Relaxed structures: I4/mmm Tb2O2Te(101) on P63/mmc MoSe2(0001)

3 cells of Tb2O2Te(101) on 8 of MoSe2(0001), with [13-1] along [5-4-10]; the film is strained by +1.6% and −2.4% in the plane and +0.5% along its normal. The learned potential PET-MAD placed the film on the substrate, for up to three pairs of terminations. DFT then relaxed up to 6 Å on each side of the interface, with the rest of the substrate held and the rest of the film rigid, and the same atoms of each slab alone.

The interface (32 Mo, 36 O, 64 Se, 36 Tb and 18 Te atoms), relaxed in r2SCAN+rVV10:
186
Lattice="-1.655 8.5995 0 -8.2749 -2.8665 0 0 0 60.48" pbc="T T F"
Se -6.615 -1.911 6.886
Se -8.27 0.955 6.886
Se -4.96 0.955 6.886
Se -1.65 0.955 6.886
Se -6.615 3.822 6.886
Se -3.305 3.822 6.886
Se -4.96 6.688 6.886
Se -1.65 6.688 6.886
Mo -8.272 -0.956 8.541
Mo -4.962 -0.956 8.541
Mo -6.617 1.91 8.541
Mo -3.307 1.91 8.541
Mo -8.272 4.777 8.541
Mo -4.962 4.777 8.541
Mo -1.652 4.777 8.541
Mo -3.307 7.643 8.541
Se -6.617 -1.912 10.19
Se -8.273 0.954 10.19
Se -4.963 0.954 10.19
Se -1.653 0.954 10.19
Se -6.617 3.821 10.19
Se -3.308 3.821 10.19
Se -4.963 6.687 10.19
Se -1.653 6.687 10.19
Se -8.275 -0.956 13.475
Se -4.965 -0.956 13.475
Se -6.62 1.911 13.475
Se -3.31 1.911 13.475
Se -8.275 4.777 13.475
Se -4.965 4.777 13.475
Se -1.655 4.778 13.475
Se -3.31 7.644 13.475
Mo -6.62 -1.911 15.134
Mo -8.275 0.956 15.134
Mo -4.965 0.956 15.134
Mo -1.655 0.956 15.134
Mo -6.62 3.822 15.134
Mo -3.31 3.822 15.134
Mo -4.965 6.689 15.134
Mo -1.655 6.689 15.134
Se -8.275 -0.956 16.793
Se -4.965 -0.956 16.793
Se -6.62 1.911 16.793
Se -3.31 1.911 16.793
Se -8.275 4.777 16.793
Se -4.965 4.777 16.793
Se -1.655 4.778 16.793
Se -3.31 7.644 16.793
Se -6.62 -1.911 20.038
Se -8.275 0.956 20.038
Se -4.965 0.956 20.038
Se -1.655 0.956 20.038
Se -6.62 3.822 20.038
Se -3.31 3.822 20.038
Se -4.965 6.689 20.038
Se -1.655 6.689 20.038
Mo -8.275 -0.956 21.697
Mo -4.965 -0.956 21.697
Mo -6.62 1.911 21.697
Mo -3.31 1.911 21.697
Mo -8.275 4.777 21.697
Mo -4.965 4.777 21.697
Mo -1.655 4.778 21.697
Mo -3.31 7.644 21.697
Se -6.62 -1.911 23.356
Se -8.275 0.956 23.356
Se -4.965 0.956 23.356
Se -1.655 0.956 23.356
Se -6.62 3.822 23.356
Se -3.31 3.822 23.356
Se -4.965 6.689 23.356
Se -1.655 6.689 23.356
Se -8.27 -0.972 26.581
Se -4.977 -0.974 26.578
Se -6.616 1.903 26.588
Se -3.309 1.908 26.566
Se -8.28 4.761 26.584
Se -4.979 4.764 26.582
Se -1.659 4.767 26.597
Se -3.316 7.641 26.591
Mo -6.627 -1.938 28.247
Mo -8.265 0.927 28.238
Mo -4.941 0.941 28.228
Mo -1.67 0.972 28.24
Mo -3.333 3.802 28.24
Mo -4.984 6.674 28.232
Mo -1.651 6.688 28.247
Mo -6.634 3.823 28.253
Se -8.269 -0.972 29.907
Se -4.979 -0.967 29.895
Se -6.597 1.885 29.874
Se -3.316 1.909 29.909
Se -8.282 4.762 29.924
Se -4.974 4.771 29.907
Se -1.663 4.753 29.865
Se -3.331 7.652 29.872
Tb -6.273 0.581 32.778
Tb -1.311 5.352 32.843
Tb -4.619 7.266 32.768
O -4.109 0.504 32.9
O -7.432 2.414 32.942
O -2.451 7.18 32.939
Te -0.846 2.344 33.889
Te -4.147 4.248 33.885
Te -7.464 6.163 33.864
O -2.647 -0.776 34.826
O -5.947 1.135 34.832
O -9.249 3.071 34.887
Tb -3.749 1.126 35.042
Tb -7.05 3.042 35.066
Tb -2.1 7.826 35.063
Tb -6.762 -0.274 36.378
Tb -1.8 4.505 36.388
Tb -5.112 6.417 36.377
O -4.548 -0.255 36.7
O -7.854 1.648 36.707
O -2.903 6.433 36.706
Te -1.406 1.374 37.64
Te -4.715 3.285 37.64
Te -8.023 5.201 37.641
O -6.523 0.152 38.564
O -1.558 4.93 38.564
O -4.868 6.841 38.564
Tb -4.33 0.107 38.918
Tb -7.64 2.018 38.918
Tb -2.675 6.796 38.918
Tb -7.348 -1.245 40.104
Tb -2.384 3.533 40.104
Tb -5.694 5.444 40.104
O -5.156 -1.29 40.458
O -8.466 0.621 40.458
O -3.501 5.399 40.458
Te -1.996 0.341 41.391
Te -5.306 2.252 41.391
Te -8.616 4.163 41.391
O -7.12 -0.883 42.319
O -2.155 3.895 42.319
O -5.465 5.806 42.319
Tb -4.927 -0.927 42.674
Tb -8.237 0.984 42.674
Tb -3.272 5.761 42.674
Tb -7.946 -2.28 43.86
Tb -2.981 2.498 43.86
Tb -6.291 4.409 43.86
O -0.789 2.453 44.214
O -4.098 4.364 44.214
O -7.408 6.275 44.214
Te -2.594 -0.693 45.146
Te -5.904 1.218 45.146
Te -9.213 3.128 45.146
O -7.718 -1.918 46.075
O -2.753 2.86 46.075
O -6.063 4.771 46.075
Tb -0.56 2.815 46.429
Tb -3.87 4.726 46.429
Tb -7.18 6.637 46.429
Tb -3.579 1.463 47.615
Tb -6.888 3.374 47.615
Tb -1.924 8.152 47.615
O -1.386 1.418 47.97
O -4.696 3.329 47.97
O -8.006 5.24 47.97
Te -6.501 0.183 48.902
Te -1.536 4.96 48.902
Te -4.846 6.871 48.902
O -3.356 1.831 49.818
O -6.666 3.742 49.818
O -1.701 8.52 49.818
Tb -1.141 1.848 50.113
Tb -4.45 3.759 50.113
Tb -7.76 5.67 50.113
Tb -4.163 0.436 51.427
Tb -7.473 2.347 51.427
Tb -2.508 7.124 51.427
O -1.969 0.412 51.639
O -5.279 2.323 51.639
O -8.589 4.234 51.639
Te -7.054 -0.748 52.613
Te -2.089 4.03 52.613
Te -5.399 5.941 52.613
Tb -1.606 1.042 53.609
O -3.76 1.132 53.624
O -7.07 3.043 53.624
Tb -4.916 2.953 53.609
Tb -8.226 4.864 53.609
O -2.105 7.82 53.624

The strained slab of I4/mmm Tb2O2Te(101) alone (36 O, 36 Tb and 18 Te atoms), relaxed in r2SCAN+rVV10:
90
Lattice="-1.655 8.5995 0 -8.2749 -2.8665 0 0 0 34.56" pbc="T T F"
O -4.147 0.436 6.897
Tb -6.315 0.505 6.899
O -7.458 2.347 6.897
Tb -1.35 5.282 6.899
O -2.493 7.125 6.897
Tb -4.66 7.193 6.899
Te -0.857 2.312 7.894
Te -4.167 4.223 7.895
Te -7.477 6.135 7.894
O -2.642 -0.778 8.874
O -5.952 1.133 8.874
O -9.262 3.044 8.874
Tb -3.748 1.129 9.074
Tb -7.058 3.04 9.074
Tb -2.092 7.818 9.074
Tb -6.78 -0.301 10.411
Tb -1.815 4.476 10.411
Tb -5.125 6.387 10.411
O -4.557 -0.272 10.711
O -7.866 1.639 10.711
O -2.902 6.417 10.711
Te -1.412 1.361 11.637
Te -4.722 3.271 11.637
Te -8.032 5.182 11.637
O -6.528 0.141 12.577
O -1.563 4.918 12.577
O -4.873 6.829 12.577
Tb -4.335 0.096 12.931
Tb -7.644 2.007 12.931
Tb -2.68 6.785 12.931
Tb -7.353 -1.256 14.117
Tb -2.389 3.522 14.117
Tb -5.699 5.433 14.117
O -5.161 -1.301 14.471
O -8.471 0.61 14.471
O -3.506 5.387 14.471
Te -2.001 0.33 15.403
Te -5.311 2.241 15.403
Te -8.621 4.152 15.403
O -7.125 -0.894 16.332
O -2.16 3.883 16.332
O -5.47 5.795 16.332
Tb -4.932 -0.939 16.686
Tb -8.242 0.972 16.686
Tb -3.277 5.75 16.686
Tb -7.951 -2.291 17.873
Tb -2.986 2.487 17.873
Tb -6.296 4.398 17.873
O -0.793 2.441 18.227
O -4.103 4.352 18.227
O -7.413 6.263 18.227
Te -2.598 -0.705 19.159
Te -5.908 1.206 19.159
Te -9.218 3.117 19.159
O -7.723 -1.929 20.088
O -2.758 2.849 20.088
O -6.068 4.76 20.088
Tb -0.565 2.804 20.442
Tb -3.875 4.715 20.442
Tb -7.185 6.626 20.442
Tb -3.583 1.452 21.628
Tb -6.893 3.363 21.628
Tb -1.929 8.14 21.628
O -1.391 1.407 21.982
O -4.701 3.318 21.982
O -8.011 5.229 21.982
Te -6.506 0.171 22.914
Te -1.541 4.949 22.914
Te -4.851 6.86 22.914
O -3.361 1.82 23.83
O -6.671 3.731 23.83
O -1.706 8.509 23.83
Tb -1.145 1.837 24.126
Tb -4.455 3.748 24.126
Tb -7.765 5.659 24.126
Tb -4.168 0.424 25.44
Tb -7.478 2.336 25.44
Tb -2.513 7.113 25.44
O -1.974 0.4 25.652
O -5.284 2.311 25.652
O -8.594 4.222 25.652
Te -7.059 -0.759 26.626
Te -2.094 4.018 26.626
Te -5.404 5.929 26.626
Tb -1.611 1.03 27.622
O -3.765 1.121 27.636
Tb -4.921 2.941 27.622
O -7.075 3.032 27.636
Tb -8.231 4.852 27.622
O -2.11 7.809 27.636
